Relaxed structures: Rb2PdO2

In Rb2PdO2, every Rb atom was replaced by Cs or Tl. Each began in the structure of Rb2PdO2, and the atoms and the lattice relaxed within its symmetry.

Rb2PdO2 (Immm), relaxed in LDA (SIESTA):
{"group": "Immm", "cell": {"a": 3.158, "b": 6.028, "c": 8.781}, "sites": [["O", "4g", 0, 0.2147, 0], ["Pd", "2b", 0, 0.5, 0.5], ["Rb", "4i", 0, 0, 0.3211]]}

Cs2PdO2 (Immm), relaxed in PBEsol (VASP):
{"group": "Immm", "cell": {"a": 3.296, "b": 6.251, "c": 9.518}, "sites": [["Cs", "4i", 0, 0, 0.3196], ["O", "4g", 0, 0.2043, 0], ["Pd", "2b", 0, 0.5, 0.5]]}

Tl2PdO2 (Immm), unstable to distortion according to a learned potential, relaxed in LDA (SIESTA):
{"group": "Immm", "cell": {"a": 3.099, "b": 5.865, "c": 8.879}, "sites": [["O", "4g", 0, 0.2246, 0], ["Pd", "2b", 0, 0.5, 0.5], ["Tl", "4i", 0, 0, 0.3172]]}

Cs2PdO2 (Immm), held on the lattice of Rb2PdO2, relaxed in PBEsol (VASP):
{"group": "Immm", "cell": {"a": 3.185, "b": 6.136, "c": 8.965}, "sites": [["Cs", "4i", 0, 0, 0.315], ["O", "4g", 0, 0.2098, 0], ["Pd", "2b", 0, 0.5, 0.5]]}

Cs2PdO2 (Immm), held on the lattice of Rb2PdO2, relaxed in r2SCAN (VASP):
{"group": "Immm", "cell": {"a": 3.203, "b": 6.211, "c": 9.03}, "sites": [["Cs", "4i", 0, 0, 0.3149], ["O", "4g", 0, 0.2096, 0], ["Pd", "2b", 0, 0.5, 0.5]]}
